Relaxed crystal structures

KLiMgS2 (I-4m2), relaxed in r2SCAN+rVV10:
{"group": "I-4m2", "cell": {"a": 4.065, "c": 13.19}, "sites": [["K", "2a", 0, 0, 0], ["Li", "2c", 0, 0.5, 0.25], ["Mg", "2d", 0, 0.5, 0.75], ["S", "4e", 0, 0, 0.3522]]}

LiGaGeS4 (I-4), relaxed in r2SCAN+rVV10:
{"group": "I-4", "cell": {"a": 5.625, "c": 9.487}, "sites": [["Ga", "2a", 0, 0, 0], ["Li", "2b", 0, 0, 0.5], ["Ge", "2c", 0, 0.5, 0.25], ["S", "8g", 0.23, 0.2482, 0.1321]]}

Li3SbS3 (R3m), relaxed in r2SCAN+rVV10:
{"group": "R3m", "cell": {"a": 10.591, "c": 4.228}, "sites": [["Sb", "3a", 0, 0, 0], ["S", "9b", 0.8825, 0.1175, 0.2713], ["Li", "9b", 0.8117, 0.1883, 0.7705]]}

LiGaSnS4 (I-4), relaxed in r2SCAN+rVV10:
{"group": "I-4", "cell": {"a": 5.543, "c": 10.302}, "sites": [["Ga", "2a", 0, 0, 0], ["Li", "2b", 0, 0, 0.5], ["Sn", "2c", 0, 0.5, 0.25], ["S", "8g", 0.2492, 0.2284, 0.1261]]}

LiInGeS4 (I-4), relaxed in r2SCAN+rVV10:
{"group": "I-4", "cell": {"a": 5.806, "c": 9.71}, "sites": [["In", "2a", 0, 0, 0], ["Li", "2b", 0, 0, 0.5], ["Ge", "2c", 0, 0.5, 0.25], ["S", "8g", 0.2378, 0.2691, 0.1367]]}

LiInGeS4 (I-4), relaxed in r2SCAN+rVV10:
{"group": "I-4", "cell": {"a": 5.477, "c": 10.42}, "sites": [["Ge", "2a", 0, 0, 0], ["Li", "2b", 0, 0, 0.5], ["In", "2c", 0, 0.5, 0.25], ["S", "8g", 0.2529, 0.2111, 0.1247]]}

LiGeBS4 (I-4), relaxed in r2SCAN+rVV10:
{"group": "I-4", "cell": {"a": 5.413, "c": 8.68}, "sites": [["B", "2a", 0, 0, 0], ["Li", "2b", 0, 0, 0.5], ["Ge", "2c", 0, 0.5, 0.25], ["S", "8g", 0.2109, 0.2099, 0.1226]]}

LiInGeS4 (Pc), relaxed in r2SCAN+rVV10:
{"group": "Pn", "cell": {"a": 8.043, "b": 6.46, "c": 6.226, "beta": 90.23}, "sites": [["Ge", "2a", 0, 0.8226, 0], ["In", "2a", 0.2477, 0.316, 0.9992], ["Li", "2a", 0.7558, 0.316, -0.0017], ["S", "2a", 0.0059, 0.8344, 0.3563], ["S", "2a", 0.4981, 0.8614, 0.3599], ["S", "2a", 0.2621, 0.3202, 0.3986], ["S", "2a", 0.7368, 0.3159, 0.3875]]}

LiInGeS4 (Imma), relaxed in r2SCAN+rVV10:
{"group": "Imma", "cell": {"a": 7.185, "b": 7.483, "c": 10.248}, "sites": [["In", "4a", 0, 0, 0], ["Li", "4d", 0.25, 0.25, 0.75], ["Ge", "4e", 0, 0.25, 0.3594], ["S", "8h", 0, -0.0062, 0.2529], ["S", "8i", 0.2559, 0.25, -0.0046]]}
